Relaxed structures from a DFT study of the aqueous cleavage of the Si-H bond of SiH2F-H by water; 3 further explicit waters

They can include metastable forms and fragments. Learned potentials proposed many of the starting structures.

The reactants' complex (1 F, 11 H, 4 O and 1 Si atoms, singlet), relaxed in B3LYP-D4 in a continuum of water:
17
pbc="F F F"
F 0.094 1.054 2.298
Si 1.571 0.8 1.642
H 1.546 1.375 0.283
O -2.074 -0.084 0.615
O -0.42 -2.172 -0.1
O 0.684 -0.635 -2.093
O -1.148 1.344 -1.55
H 2.545 1.489 2.514
H 1.789 -0.66 1.621
H -1.655 0.342 1.38
H -1.816 0.484 -0.153
H -1.032 -1.473 0.243
H 0.189 -2.355 0.632
H 0.384 -1.241 -1.37
H 1.576 -0.357 -1.837
H -1.765 1.408 -2.294
H -0.468 0.683 -1.831

The products' complex (1 F, 11 H, 4 O and 1 Si atoms, singlet), relaxed in B3LYP-D4 in a continuum of water:
17
pbc="F F F"
F -2.105 -2.866 -1.225
Si -1.093 -2.186 -0.145
H 1.275 -1.191 1.932
O 1.182 2.601 -0.4
O -0.752 1.586 1.281
O -0.971 -0.593 -0.447
O 0.813 0.456 -2.037
H 0.191 -2.893 -0.314
H -1.725 -2.369 1.172
H 0.54 2.299 0.289
H 2.046 2.602 0.04
H -0.418 1.287 2.14
H 0.751 -1.301 2.473
H -0.305 -0.233 -1.117
H -0.901 0.761 0.767
H 0.457 0.761 -2.886
H 1.017 1.28 -1.523

An intermediate (1 F, 11 H, 4 O and 1 Si atoms, singlet), relaxed in B3LYP-D4 in a continuum of water:
17
pbc="F F F"
F 1.499 1.629 3.33
Si 1.204 1.318 1.715
H 0.206 0.239 1.823
O 0.795 0.799 -0.55
O 0.867 -1.97 -0.741
O -1.832 0.803 -1.073
O -1.889 -1.919 -0.791
H 2.553 0.939 1.258
H 0.705 2.633 1.27
H 0.968 -0.992 -0.678
H 1.281 1.349 -1.185
H 1.234 -2.315 0.087
H -0.907 -2.045 -0.779
H -0.173 0.898 -0.778
H -2.349 1.205 -0.358
H -2.196 -2.397 -1.577
H -1.964 -0.174 -0.973

An intermediate (1 F, 11 H, 4 O and 1 Si atoms, singlet), relaxed in B3LYP-D4 in a continuum of water:
17
pbc="F F F"
F 0.441 -2.207 -3.091
Si -0.247 -1.53 -1.608
H -0.138 -2.856 -0.935
O 1.034 1.981 1.423
O -0.983 1.876 -0.036
O -0.894 -0.751 -0.036
O 0.99 -0.481 1.773
H -1.512 -1.201 -2.324
H 0.864 -0.542 -1.533
H 1.834 2.237 0.93
H 1.096 0.937 1.639
H -0.853 2.197 -0.943
H 0.204 2.042 0.762
H -1.714 -1.154 0.289
H -1.031 0.868 -0.101
H 0.679 -0.734 2.656
H 0.23 -0.681 1.136
